Relaxed surfaces of La3GeTe2 (Fddd)

Miller indices refer to the conventional cell with roughly a = 9.1 Å, b = 12.8 Å, c = 27.1 Å. A slab's termination, or an adsorbate's site, needn't be the most stable one. Unless it was free, the lattice is the bulk crystal's, which may come from another functional.

A (010) slab (8 Ge, 24 La and 16 Te atoms), relaxed in RPBE:
48
Lattice="9.2184 0 0 -4.6092 13.7178 0 0 0 25.6461" pbc="T T F"
Te 1.134 3.384 7.754
Te 5.78 3.475 7.754
Te 5.773 8.05 7.825
Te -3.468 12.527 7.825
Ge 1.136 8.005 8.031
Ge 1.168 12.572 8.031
La 7.923 0.995 8.068
La -1.009 5.864 8.068
La -0.939 10.288 8.072
La 3.244 10.289 8.072
La 3.555 1.031 8.225
La 3.358 5.828 8.225
La 1.367 3.427 11.146
La 5.547 3.432 11.146
La 1.264 7.902 11.116
La 1.04 12.675 11.116
Ge 3.452 1.14 11.216
Te 8.068 1.21 11.22
Te -1.154 5.649 11.22
Ge 3.462 5.719 11.216
Te -1.165 10.214 11.234
Te 3.47 10.362 11.234
La 5.652 7.903 11.311
La -3.348 12.674 11.311
La 3.348 1.044 14.335
La 3.566 5.815 14.335
Te 5.749 3.355 14.412
Te 1.165 3.503 14.412
Ge 5.757 7.999 14.43
Te 1.154 8.069 14.427
Te 1.151 12.508 14.427
Ge -3.452 12.577 14.43
La 8.178 1.043 14.53
La -1.264 5.816 14.53
La -1.367 10.291 14.5
La 3.672 10.286 14.5
La 5.86 7.89 17.421
La -3.555 12.687 17.421
Ge 8.05 1.146 17.615
La 0.939 3.43 17.574
La 5.974 3.429 17.574
Ge -1.136 5.713 17.615
La 1.009 7.854 17.578
La 1.295 12.723 17.578
Te 3.468 1.191 17.821
Te 3.446 5.668 17.821
Te 3.438 10.243 17.892
Te -1.134 10.334 17.892

A (010) slab with H added as an adsorbate (8 Ge, 1 H, 24 La and 16 Te atoms), relaxed in RPBE with the first 26 atoms held:
49
Lattice="9.2184 0 0 -4.6092 13.7178 0 0 0 25.6461" pbc="T T F"
Te 1.134 3.384 6.504
Te 5.78 3.475 6.504
Te 5.773 8.05 6.575
Te -3.468 12.527 6.575
La 7.923 0.995 6.818
La -1.009 5.864 6.818
Ge 1.136 8.005 6.781
La -0.939 10.288 6.822
La 3.244 10.289 6.822
Ge 1.168 12.572 6.781
La 3.555 1.031 6.975
La 3.358 5.828 6.975
La 1.367 3.427 9.896
La 5.547 3.432 9.896
La 1.264 7.902 9.866
La 1.04 12.675 9.866
Ge 3.452 1.14 9.966
Te 8.068 1.21 9.97
Te -1.154 5.649 9.97
Ge 3.462 5.719 9.966
Te -1.165 10.214 9.984
Te 3.47 10.362 9.984
La 5.652 7.903 10.061
La -3.348 12.674 10.061
La 3.348 1.044 13.085
La 3.566 5.815 13.085
Te 5.755 3.358 13.21
Te 1.159 3.501 13.21
Ge 5.745 8 13.168
Te 1.159 8.072 13.168
La -1.368 10.288 13.24
La 3.673 10.289 13.24
Te 1.146 12.504 13.168
Ge -3.44 12.576 13.168
La 8.174 1.048 13.283
La -1.26 5.811 13.283
La 5.842 7.893 16.169
La -3.538 12.684 16.169
Ge 8.044 0.994 16.299
Ge -1.131 5.865 16.299
La 1.041 7.861 16.324
La 1.264 12.716 16.324
La 0.829 3.439 16.45
La 6.085 3.42 16.45
Te 3.465 1.222 16.563
Te 3.449 5.637 16.563
Te -1.135 10.324 16.637
Te 3.439 10.253 16.637
H -1.152 3.429 17.485

A (010) slab with H added as an adsorbate (8 Ge, 1 H, 24 La and 16 Te atoms), relaxed in RPBE with the first 26 atoms held:
49
Lattice="9.2184 0 0 -4.6092 13.7178 0 0 0 25.6461" pbc="T T F"
Te 1.134 3.384 6.504
Te 5.78 3.475 6.504
Te 5.773 8.05 6.575
Te -3.468 12.527 6.575
La 7.923 0.995 6.818
La -1.009 5.864 6.818
Ge 1.136 8.005 6.781
La -0.939 10.288 6.822
La 3.244 10.289 6.822
Ge 1.168 12.572 6.781
La 3.555 1.031 6.975
La 3.358 5.828 6.975
La 1.367 3.427 9.896
La 5.547 3.432 9.896
La 1.264 7.902 9.866
La 1.04 12.675 9.866
Ge 3.452 1.14 9.966
Te 8.068 1.21 9.97
Te -1.154 5.649 9.97
Ge 3.462 5.719 9.966
Te -1.165 10.214 9.984
Te 3.47 10.362 9.984
La 5.652 7.903 10.061
La -3.348 12.674 10.061
La 3.348 1.044 13.085
La 3.566 5.815 13.085
Te 5.755 3.351 13.172
Te 1.162 3.502 13.165
Ge 5.751 7.998 13.174
Te 1.159 8.073 13.174
La -1.368 10.289 13.25
Te 1.146 12.508 13.162
Ge -3.438 12.582 13.173
La 8.18 1.043 13.265
La -1.261 5.812 13.28
La 3.677 10.298 13.259
La 5.857 7.878 16.17
La -3.525 12.664 16.171
La 0.921 3.426 16.339
La 1.023 7.835 16.329
La 1.259 12.691 16.312
Ge 8.051 1.037 16.375
La 6.006 3.416 16.354
Ge -1.132 5.737 16.35
Te 3.471 1.193 16.555
Te 3.453 5.638 16.56
Te 3.438 10.231 16.647
Te -1.132 10.31 16.653
H 8.081 2.671 17.183

A (010) slab with H added as an adsorbate (8 Ge, 1 H, 24 La and 16 Te atoms), relaxed in RPBE with the first 26 atoms held:
49
Lattice="9.2184 0 0 -4.6092 13.7178 0 0 0 25.6461" pbc="T T F"
Te 1.134 3.384 6.504
Te 5.78 3.475 6.504
Te 5.773 8.05 6.575
Te -3.468 12.527 6.575
La 7.923 0.995 6.818
La -1.009 5.864 6.818
Ge 1.136 8.005 6.781
La -0.939 10.288 6.822
La 3.244 10.289 6.822
Ge 1.168 12.572 6.781
La 3.555 1.031 6.975
La 3.358 5.828 6.975
La 1.367 3.427 9.896
La 5.547 3.432 9.896
La 1.264 7.902 9.866
La 1.04 12.675 9.866
Ge 3.452 1.14 9.966
Te 8.068 1.21 9.97
Te -1.154 5.649 9.97
Ge 3.462 5.719 9.966
Te -1.165 10.214 9.984
Te 3.47 10.362 9.984
La 5.652 7.903 10.061
La -3.348 12.674 10.061
La 3.348 1.044 13.085
La 3.566 5.815 13.085
Te 5.748 3.36 13.176
Te 1.152 3.501 13.161
Ge 5.752 8.01 13.174
Te 1.154 8.07 13.186
La -1.355 10.303 13.244
La 3.651 10.299 13.248
Te 1.136 12.508 13.226
Ge -3.458 12.581 13.194
La 8.143 1.025 13.304
La -1.264 5.823 13.276
La 5.857 7.896 16.172
La -3.547 12.711 16.204
La 0.945 3.451 16.341
Ge 8.106 1.211 16.351
La 5.991 3.446 16.355
Ge -1.133 5.738 16.355
La 1.014 7.871 16.352
Te 3.441 1.244 16.514
Te 3.449 5.679 16.562
Te 3.474 10.218 16.605
Te -1.157 10.318 16.605
La 1.294 12.74 16.765
H 1.174 12.683 18.875

A (010) slab with H added as an adsorbate (8 Ge, 1 H, 24 La and 16 Te atoms), relaxed in RPBE with the first 26 atoms held:
49
Lattice="9.2184 0 0 -4.6092 13.7178 0 0 0 25.6461" pbc="T T F"
Te 1.134 3.384 6.504
Te 5.78 3.475 6.504
Te 5.773 8.05 6.575
Te -3.468 12.527 6.575
La 7.923 0.995 6.818
La -1.009 5.864 6.818
Ge 1.136 8.005 6.781
La -0.939 10.288 6.822
La 3.244 10.289 6.822
Ge 1.168 12.572 6.781
La 3.555 1.031 6.975
La 3.358 5.828 6.975
La 1.367 3.427 9.896
La 5.547 3.432 9.896
La 1.264 7.902 9.866
La 1.04 12.675 9.866
Ge 3.452 1.14 9.966
Te 8.068 1.21 9.97
Te -1.154 5.649 9.97
Ge 3.462 5.719 9.966
Te -1.165 10.214 9.984
Te 3.47 10.362 9.984
La 5.652 7.903 10.061
La -3.348 12.674 10.061
La 3.348 1.044 13.085
La 3.566 5.815 13.085
Ge 5.764 7.894 13.091
Ge -3.459 12.682 13.091
Te 5.749 3.361 13.162
Te 1.165 3.498 13.162
Te 1.157 8.114 13.191
Te 1.148 12.463 13.191
La 8.158 1.045 13.28
La -1.244 5.814 13.28
La -1.474 10.297 13.346
La 3.779 10.28 13.346
H -3.457 10.288 14.771
La 5.852 8.033 16.098
La -3.547 12.544 16.098
La 0.934 3.429 16.327
La 5.98 3.43 16.327
Ge 8.057 1.135 16.354
Ge -1.143 5.724 16.354
La 1.01 7.841 16.355
La 1.295 12.736 16.355
Te 3.437 1.168 16.556
Te 3.477 5.69 16.556
Te 3.353 10.239 16.788
Te -1.048 10.337 16.788
